Relaxed structures from a DFT study of HfCp(NMe2)3 adsorbed on bare W(110)

They can include metastable forms and reference structures, such as a clean host or a free molecule. Learned potentials proposed many of the starting structures, and made any amorphous part.

A slab (C11H23HfN3W64), relaxed in r2SCAN+rVV10 with the first 32 atoms held:
102
Lattice="10.9511 0 0 -3.6504 10.3248 0 0 0 31" pbc="T T F"
W 0.913 1.291 5
W 3.65 1.291 5
W 6.388 1.291 5
W 9.126 1.291 5
W 0 3.872 5
W 2.738 3.872 5
W 5.476 3.872 5
W 8.213 3.872 5
W -0.913 6.453 5
W 1.825 6.453 5
W 4.563 6.453 5
W 7.301 6.453 5
W -1.825 9.034 5
W 0.913 9.034 5
W 3.65 9.034 5
W 6.388 9.034 5
W 0 0 7.235
W 2.738 0 7.235
W 5.476 0 7.235
W 8.213 0 7.235
W -0.913 2.581 7.235
W 1.825 2.581 7.235
W 4.563 2.581 7.235
W 7.301 2.581 7.235
W -1.825 5.162 7.235
W 0.913 5.162 7.235
W 3.65 5.162 7.235
W 6.388 5.162 7.235
W -2.738 7.744 7.235
W 0 7.744 7.235
W 2.738 7.744 7.235
W 5.476 7.744 7.235
W 0.914 1.294 9.473
W 3.634 1.308 9.484
W 6.387 1.291 9.463
W 9.123 1.29 9.469
W 0.02 3.862 9.491
W 2.714 3.888 9.499
W 5.454 3.882 9.483
W 8.209 3.871 9.46
W -0.895 6.441 9.478
W 1.842 6.438 9.491
W 4.561 6.451 9.472
W 7.306 6.451 9.47
W -1.822 9.03 9.471
W 0.912 9.038 9.461
W 3.65 9.038 9.469
W 6.387 9.035 9.476
W 5.492 0.016 11.621
W 8.206 0.005 11.639
W 4.562 2.581 11.6
W 7.291 2.558 11.618
W 10.012 2.558 11.596
W 6.397 5.155 11.613
W 9.099 5.157 11.616
W 5.484 7.744 11.616
W 8.209 7.748 11.627
W -0.003 7.772 11.617
W 2.75 7.778 11.598
W -3.647 10.318 11.618
W -0.903 10.319 11.614
W 1.797 2.577 11.834
W 0.931 5.152 11.798
W 3.643 5.193 11.83
H -1.771 5.573 13.706
H -0.377 7.543 13.744
H 6.183 4.925 13.923
H 2.916 0.298 13.965
N 0.359 5.542 13.956
H 0.527 0.537 14.098
N 1.885 2.164 14.084
N 4.077 5.252 14.07
H 5.157 7.075 14.106
H 5.23 3.465 14.242
H -1.052 3.963 14.156
H 1.37 7.396 14.198
H 3.957 1.692 14.283
C -0.967 5.037 14.299
C 0.387 6.953 14.333
H -0.231 2.108 14.39
H 3.418 7.264 14.355
C 2.974 1.275 14.499
Hf 2.116 4.321 14.48
C 5.289 4.53 14.464
C 0.663 1.517 14.59
C 4.269 6.62 14.579
H -1.26 5.283 15.328
H 0.06 7.116 15.369
H 5.524 4.673 15.526
H 2.901 1.024 15.565
H 0.741 1.326 15.667
H 4.446 6.617 15.663
C 2.242 5.632 16.743
H 2.455 6.689 16.719
C 1.098 3.656 16.818
C 3.184 4.582 16.85
C 0.96 5.051 16.758
H 0.028 5.588 16.756
H 0.286 2.95 16.87
C 2.485 3.364 16.886
H 4.251 4.696 16.937
H 2.929 2.39 17.007

A slab (C11H23HfN3W64), relaxed in r2SCAN+rVV10 with the first 32 atoms held:
102
Lattice="10.9511 0 0 -3.6504 10.3248 0 0 0 31" pbc="T T F"
W 0.913 1.291 5
W 3.65 1.291 5
W 6.388 1.291 5
W 9.126 1.291 5
W 0 3.872 5
W 2.738 3.872 5
W 5.476 3.872 5
W 8.213 3.872 5
W -0.913 6.453 5
W 1.825 6.453 5
W 4.563 6.453 5
W 7.301 6.453 5
W -1.825 9.034 5
W 0.913 9.034 5
W 3.65 9.034 5
W 6.388 9.034 5
W 0 0 7.235
W 2.738 0 7.235
W 5.476 0 7.235
W 8.213 0 7.235
W -0.913 2.581 7.235
W 1.825 2.581 7.235
W 4.563 2.581 7.235
W 7.301 2.581 7.235
W -1.825 5.162 7.235
W 0.913 5.162 7.235
W 3.65 5.162 7.235
W 6.388 5.162 7.235
W -2.738 7.744 7.235
W 0 7.744 7.235
W 2.738 7.744 7.235
W 5.476 7.744 7.235
W 0.888 1.307 9.496
W 3.626 1.3 9.49
W 6.374 1.278 9.45
W 9.132 1.277 9.492
W 0.014 3.871 9.492
W 2.743 3.867 9.47
W 5.487 3.861 9.479
W 8.229 3.861 9.476
W 4.569 6.449 9.473
W 7.315 6.446 9.479
W -0.905 6.47 9.451
W 1.83 6.457 9.472
W 0.908 9.037 9.464
W 3.649 9.028 9.472
W 6.395 9.03 9.47
W -1.842 9.054 9.49
W 2.732 0.005 11.626
W 4.585 2.579 11.638
W 0.944 5.2 11.595
W 3.676 5.165 11.612
W 6.402 5.153 11.642
W -2.727 7.724 11.636
W 5.482 7.721 11.613
W 0.005 7.757 11.62
W 2.729 7.751 11.622
W 1.814 10.316 11.62
W 4.539 10.282 11.595
W 7.298 2.571 11.666
W -1.817 5.167 11.668
W 1.843 2.601 11.798
W 10.024 2.59 11.756
W 7.287 10.301 11.8
H 7.403 3.079 13.49
H 8.693 4.892 13.494
C 8.562 2.709 13.599
C 9.421 3.92 13.605
H 4.253 2.632 13.993
N 2.133 2.894 14.037
H 3.189 4.737 13.964
H 1.403 4.899 13.959
H -2.834 8.026 13.987
H 5.773 8.292 13.986
H 5 9.906 13.992
N 7.133 9.923 14.043
H 3.326 1.175 14.429
Hf 0.268 1.745 14.421
C 2.241 4.314 14.36
C 5.844 9.327 14.385
H -1.786 9.401 14.408
C 3.356 2.257 14.543
C -2.79 8.998 14.536
C 8.764 2.061 14.909
C -0.861 3.938 14.921
H 8.168 1.236 15.274
H -0.288 4.773 15.297
H 2.26 4.499 15.445
H 5.695 9.243 15.472
H 3.534 2.509 15.595
H -2.949 8.743 15.59
C 9.507 2.938 15.721
N 0.839 1.349 16.399
H 1.917 3.141 16.683
H 6.881 10.007 16.706
H 9.693 2.799 16.777
C 0.196 0.383 17.263
C 1.502 2.313 17.251
H 2.318 1.855 17.829
H -2.721 10.127 17.844
H 10.49 0.882 17.996
H 0.798 2.743 17.985

A slab (C11H23HfN3W64), relaxed in rev-vdW-DF2 with the first 32 atoms held:
102
Lattice="10.9873 0 0 -3.6624 10.3589 0 0 0 31.1023" pbc="T T F"
W 0.916 1.295 5.016
W 3.662 1.295 5.016
W 6.409 1.295 5.016
W 9.156 1.295 5.016
W 0 3.885 5.016
W 2.747 3.885 5.016
W 5.494 3.885 5.016
W 8.24 3.885 5.016
W -0.916 6.474 5.016
W 1.831 6.474 5.016
W 4.578 6.474 5.016
W 7.325 6.474 5.016
W -1.831 9.064 5.016
W 0.916 9.064 5.016
W 3.662 9.064 5.016
W 6.409 9.064 5.016
W 0 0 7.259
W 2.747 0 7.259
W 5.494 0 7.259
W 8.24 0 7.259
W -0.916 2.59 7.259
W 1.831 2.59 7.259
W 4.578 2.59 7.259
W 7.325 2.59 7.259
W -1.831 5.179 7.259
W 0.916 5.179 7.259
W 3.662 5.179 7.259
W 6.409 5.179 7.259
W -2.747 7.77 7.259
W 0 7.77 7.259
W 2.747 7.77 7.259
W 5.494 7.77 7.259
W 0.918 1.3 9.502
W 3.645 1.312 9.51
W 6.408 1.296 9.493
W 9.152 1.295 9.498
W 0.022 3.874 9.521
W 2.722 3.902 9.529
W 5.472 3.895 9.511
W 8.236 3.884 9.488
W -0.896 6.46 9.506
W 1.848 6.457 9.521
W 4.574 6.47 9.502
W 7.329 6.474 9.497
W -1.829 9.059 9.497
W 0.915 9.069 9.487
W 3.662 9.068 9.497
W 6.407 9.065 9.503
W 4.573 2.594 11.636
W 10.042 2.566 11.634
W 6.419 5.175 11.643
W 9.13 5.172 11.643
W -0.002 7.794 11.642
W 2.761 7.803 11.632
W -0.908 10.351 11.641
W 5.51 0.018 11.654
W 8.234 0.004 11.673
W 7.313 2.569 11.656
W 5.504 7.77 11.652
W 8.233 7.773 11.66
W 7.326 10.348 11.651
W 0.938 5.161 11.844
W 1.797 2.589 11.874
W 3.652 5.211 11.875
H -1.767 5.591 13.784
H -0.37 7.577 13.753
H 2.934 0.275 13.966
H 6.203 4.913 13.99
N 0.373 5.571 14.004
H 0.542 0.513 14.142
N 1.904 2.151 14.119
N 4.09 5.262 14.128
H 5.176 7.094 14.133
H -1.036 3.983 14.233
H 1.399 7.435 14.203
H 3.99 1.679 14.273
H 5.231 3.454 14.305
H -0.22 2.097 14.417
C -0.951 5.066 14.377
C 0.407 6.993 14.352
H 3.431 7.283 14.431
C 3.004 1.257 14.509
Hf 2.124 4.322 14.532
C 5.298 4.526 14.532
C 0.679 1.504 14.631
C 4.294 6.634 14.634
H -1.22 5.314 15.423
H 0.079 7.188 15.392
H 2.959 0.992 15.583
H 5.521 4.669 15.607
H 0.75 1.323 15.72
H 4.506 6.628 15.72
H 0.036 3.16 16.798
C 0.953 3.743 16.81
C 1.036 5.152 16.814
H 0.193 5.835 16.816
C 2.276 3.238 16.913
C 3.166 4.332 16.939
C 2.394 5.525 16.866
H 2.766 6.544 16.911
H 2.556 2.195 17.01
H 4.243 4.267 17.058

A slab (C11H23HfN3W64), relaxed in vdW-DF2 with the first 32 atoms held:
102
Lattice="11.2424 0 0 -3.7475 10.5994 0 0 0 31.8246" pbc="T T F"
W 0.937 1.325 5.133
W 3.747 1.325 5.133
W 6.558 1.325 5.133
W 9.369 1.325 5.133
W 0 3.975 5.133
W 2.811 3.975 5.133
W 5.622 3.975 5.133
W 8.431 3.975 5.133
W -0.937 6.625 5.133
W 1.873 6.625 5.133
W 4.684 6.625 5.133
W 7.495 6.625 5.133
W -1.874 9.274 5.133
W 0.937 9.274 5.133
W 3.747 9.274 5.133
W 6.558 9.274 5.133
W 0 0 7.427
W 2.811 0 7.427
W 5.622 0 7.427
W 8.431 0 7.427
W -0.937 2.65 7.427
W 1.873 2.65 7.427
W 4.684 2.65 7.427
W 7.495 2.65 7.427
W -1.874 5.299 7.427
W 0.937 5.299 7.427
W 3.747 5.299 7.427
W 6.558 5.299 7.427
W -2.811 7.95 7.427
W 0 7.95 7.427
W 2.811 7.95 7.427
W 5.622 7.95 7.427
W 0.939 1.332 9.729
W 3.727 1.343 9.734
W 6.558 1.325 9.718
W 9.365 1.327 9.721
W 5.598 3.988 9.735
W 8.43 3.975 9.71
W -0.913 6.608 9.731
W 4.679 6.62 9.729
W 7.497 6.627 9.714
W -1.874 9.272 9.714
W 0.937 9.277 9.709
W 3.745 9.278 9.72
W 6.555 9.277 9.724
W 0.032 3.963 9.756
W 2.783 3.994 9.774
W 1.895 6.599 9.756
W 5.634 0.015 11.927
W 8.424 0.006 11.946
W 7.486 2.635 11.929
W 10.281 2.632 11.912
W 4.685 2.651 11.906
W 6.573 5.304 11.902
W 9.342 5.291 11.898
W -0.002 7.978 11.897
W 2.82 7.98 11.91
W 5.631 7.953 11.921
W 8.425 7.954 11.926
W -0.936 10.584 11.901
W 7.495 10.59 11.92
W 1.843 2.648 12.19
W 0.974 5.273 12.184
W 3.741 5.33 12.188
H -1.724 5.648 14.326
H -0.26 7.708 14.291
H 3.054 0.374 14.464
H 6.285 4.954 14.479
N 0.419 5.677 14.477
H 0.609 0.588 14.622
N 1.979 2.232 14.561
N 4.176 5.35 14.568
H 5.264 7.193 14.607
H 4.077 1.785 14.725
H -0.99 4.084 14.745
H 1.458 7.536 14.723
H 5.296 3.522 14.754
H -0.147 2.159 14.885
C -0.915 5.157 14.9
C 0.469 7.113 14.877
H 3.534 7.379 14.894
C 3.112 1.348 14.978
Hf 2.186 4.42 14.981
C 5.385 4.58 14.995
C 0.743 1.569 15.095
C 4.391 6.739 15.093
H 0.183 7.256 15.926
H -1.121 5.378 15.954
H 3.082 1.139 16.053
H 5.567 4.692 16.069
H 0.822 1.41 16.176
H 4.583 6.719 16.172
H 0.144 3.236 17.411
C 1.048 3.824 17.402
C 1.117 5.239 17.41
C 2.476 5.626 17.442
H 0.275 5.907 17.429
C 2.381 3.33 17.488
C 3.262 4.437 17.506
H 2.84 6.639 17.489
H 2.67 2.298 17.587
H 4.331 4.386 17.621
